Relaxed point defects in Bi6WO12 (R-3)

Each is one defect in a periodic cell, named by the atoms that it adds and removes. Nearby atoms may have rearranged, and its site needn't be the most stable one. Unless it was free, the lattice is the bulk crystal's, which may come from another functional.

One interstitial H atom (Bi24HO48W4, charge +1), loosely relaxed in r2SCAN+rVV10:
77
Lattice="-5.1788 -8.9699 0 5.1788 -8.9699 0 0 -5.98 12.4191" pbc="T T T"
W 0 -17.923 0.017
Bi -2.272 -11.527 0.115
Bi 1.516 -10.178 0.097
Bi 0.776 -14.118 0.157
O 1.921 -12.298 0.54
O -1.27 -13.421 0.566
O -0.627 -10.14 0.564
O 3.608 -8.569 1.116
O -4.077 -7.749 1.081
O 0.45 -1.487 1.135
O 1.493 -6.372 2.026
O -1.182 -7.152 2.103
O -0.471 -4.436 2.061
H -0.563 -16.392 2.255
O 0.64 -13.814 2.612
O -1.912 -11.618 2.636
O 1.311 -10.471 2.627
Bi -1.51 -13.687 3.046
Bi 2.299 -12.404 3.038
Bi -0.763 -9.789 3.032
W 0.027 -5.958 3.141
O -0.56 -16.284 3.237
Bi 1.742 -16.16 3.218
Bi -4.394 -11.125 3.23
Bi 2.782 -8.686 3.268
O -3.173 -9.32 3.625
O 3.883 -10.516 3.674
O 0.445 -7.506 4.228
O -1.576 -5.6 4.222
O 1.102 -4.812 4.205
O -1.126 -13.079 5.148
O 1.56 -12.335 5.16
O -0.436 -10.407 5.169
O 1.261 -16.432 5.615
O 3.322 -8.586 5.637
O -4.532 -10.766 5.71
Bi 3.681 -10.714 6.142
Bi -2.902 -9.349 6.127
Bi -0.759 -15.716 6.212
W 0.005 -11.944 6.236
Bi 2.906 -14.499 6.338
Bi -3.656 -13.159 6.359
Bi 0.767 -8.126 6.361
O 4.536 -13.087 6.729
O -3.22 -15.285 6.751
O -1.271 -7.445 6.76
O 0.419 -13.533 7.291
O -1.558 -11.597 7.334
O 1.107 -10.82 7.333
O -1.128 -18.991 8.248
O 1.509 -18.208 8.22
O -0.486 -16.269 8.265
O 3.28 -14.58 8.834
O -3.91 -13.436 8.787
O 0.635 -7.79 8.818
Bi -2.906 -15.35 9.247
Bi 4.399 -12.763 9.24
Bi -1.512 -7.729 9.251
W -0.003 -17.918 9.356
Bi 0.763 -14.135 9.426
Bi -2.259 -11.54 9.449
Bi 1.507 -10.181 9.447
O -1.278 -13.428 9.884
O 1.926 -12.295 9.866
O -0.64 -10.118 9.855
O 0.437 -19.389 10.424
O -1.56 -17.487 10.422
O 1.111 -16.701 10.389
O -0.47 -22.366 11.35
O 4.071 -16.101 11.378
O -3.634 -15.309 11.369
O 0.638 -13.793 11.946
O 1.276 -10.457 11.917
O -1.902 -11.603 11.954
Bi 2.268 -12.374 12.314
Bi -0.771 -9.774 12.349
Bi -1.509 -13.718 12.359

One interstitial H atom (Bi24HO48W4, charge -1), loosely relaxed in r2SCAN+rVV10:
77
Lattice="-5.1788 -8.9699 0 5.1788 -8.9699 0 0 -5.98 12.4191" pbc="T T T"
W -0.001 -17.943 0.021
Bi 0.781 -14.127 0.083
Bi -2.278 -11.541 0.075
Bi 1.514 -10.175 0.063
O -1.258 -13.427 0.521
O 1.906 -12.296 0.503
O -0.64 -10.143 0.506
O 3.629 -8.617 1.123
O -4.052 -7.819 1.088
O 0.465 -1.554 1.092
O -1.124 -7.145 1.995
O 1.562 -6.357 1.979
O -0.447 -4.431 1.974
O 0.647 -13.793 2.575
O -1.932 -11.609 2.583
O 1.278 -10.457 2.572
Bi -1.518 -13.734 2.974
Bi 2.282 -12.37 2.969
Bi -0.776 -9.771 2.974
W 0.005 -5.981 3.061
Bi 1.516 -16.174 3.188
Bi -4.4 -11.157 3.194
Bi 2.903 -8.556 3.208
O -0.638 -16.111 3.602
O -3.268 -9.323 3.615
O 3.911 -10.456 3.654
O 0.441 -7.514 4.13
O -1.554 -5.589 4.118
O 1.117 -4.819 4.114
O -1.127 -13.106 5.101
O 1.54 -12.339 5.086
O -0.448 -10.414 5.101
O 1.267 -16.454 5.688
O -4.519 -10.802 5.727
O 3.282 -8.633 5.727
Bi -0.783 -15.757 6.12
Bi 3.689 -10.749 6.129
Bi -2.893 -9.373 6.119
Bi 2.851 -14.548 6.245
W -0.005 -11.959 6.178
Bi -3.65 -13.151 6.263
Bi 0.806 -8.187 6.277
O -3.278 -15.284 6.706
O 4.543 -13.201 6.712
O -1.219 -7.431 6.734
O 0.394 -13.511 7.252
O -1.551 -11.54 7.266
O 1.147 -10.831 7.25
O -1.024 -19.094 8.212
O 1.583 -18.185 8.216
O -0.535 -16.35 8.245
O 2.841 -14.662 8.6
O -3.738 -13.203 8.616
O 0.842 -8.071 8.639
Bi -2.974 -15.288 9.149
Bi 4.395 -13.055 9.148
Bi -1.36 -7.669 9.156
W 0.006 -17.918 9.317
H -0.087 -5.961 9.298
Bi 0.711 -14.194 9.384
Bi -2.288 -11.489 9.394
Bi 1.569 -10.235 9.385
O -0.556 -10.152 9.825
O -1.351 -13.392 9.873
O 1.893 -12.395 9.854
O 0.496 -19.397 10.407
O -1.553 -17.561 10.384
O 1.094 -16.705 10.367
O -3.66 -15.352 11.328
O -0.437 -22.376 11.386
O 4.031 -16.077 11.375
O -1.923 -11.589 11.933
O 1.296 -10.475 11.904
O 0.626 -13.808 11.951
Bi -1.528 -13.713 12.29
Bi 2.268 -12.397 12.264
Bi -0.751 -9.778 12.277

One interstitial H atom (Bi24HO48W4, atomic moments summing to 0.9 μB), loosely relaxed in r2SCAN+rVV10:
77
Lattice="-5.1788 -8.9699 0 5.1788 -8.9699 0 0 -5.98 12.4191" pbc="T T T"
W -0.002 -17.94 0.012
Bi 0.787 -14.119 0.108
Bi -2.27 -11.545 0.084
Bi 1.527 -10.154 0.076
O -1.267 -13.445 0.488
O 1.929 -12.29 0.506
O -0.631 -10.147 0.529
O 3.643 -8.608 1.124
O -4.03 -7.81 1.071
O 0.477 -1.543 1.092
O -1.109 -7.18 1.996
O 1.554 -6.382 1.959
O -0.447 -4.453 1.975
O 0.643 -13.788 2.55
O -1.945 -11.62 2.571
O 1.278 -10.459 2.603
Bi -1.524 -13.743 2.976
Bi 2.278 -12.37 2.967
Bi -0.777 -9.786 2.973
W 0.014 -5.994 3.059
Bi 1.515 -16.184 3.177
Bi -4.398 -11.156 3.189
Bi 2.904 -8.553 3.212
O -0.635 -16.106 3.602
O -3.282 -9.328 3.625
O 3.913 -10.456 3.686
O 0.452 -7.527 4.143
O -1.544 -5.609 4.12
O 1.136 -4.844 4.11
O -1.129 -13.142 5.103
O 1.535 -12.351 5.093
O -0.473 -10.447 5.107
O 1.269 -16.452 5.69
O 3.273 -8.625 5.729
O -4.515 -10.814 5.756
Bi -0.771 -15.733 6.097
Bi 3.693 -10.729 6.097
Bi -2.895 -9.373 6.116
Bi 2.847 -14.559 6.224
W -0.008 -11.967 6.174
Bi -3.654 -13.174 6.265
Bi 0.793 -8.181 6.278
O -3.288 -15.303 6.727
O 4.547 -13.239 6.734
O -1.229 -7.428 6.769
O 0.377 -13.55 7.248
O -1.566 -11.571 7.269
O 1.122 -10.858 7.264
O -0.994 -18.95 8.177
O 1.635 -18.155 8.25
O -0.445 -16.224 8.27
O 2.749 -14.675 8.644
O -3.733 -13.25 8.659
O 0.813 -8.056 8.696
Bi 4.416 -13.093 9.144
Bi -2.941 -15.353 9.157
Bi -1.418 -7.713 9.176
H -0.179 -5.956 9.249
W 0.018 -17.875 9.315
Bi 0.707 -14.212 9.359
Bi -2.281 -11.516 9.377
Bi 1.538 -10.238 9.386
O -1.296 -13.438 9.843
O 1.809 -12.398 9.836
O -0.587 -10.134 9.799
O 1.103 -16.532 10.342
O 0.557 -19.263 10.444
O -1.53 -17.494 10.375
O -3.666 -15.336 11.304
O -0.44 -22.359 11.387
O 4.034 -16.072 11.375
O 0.635 -13.85 11.876
O -1.896 -11.616 11.913
O 1.291 -10.475 11.873
Bi 2.266 -12.399 12.248
Bi -1.526 -13.739 12.312
Bi -0.759 -9.789 12.292
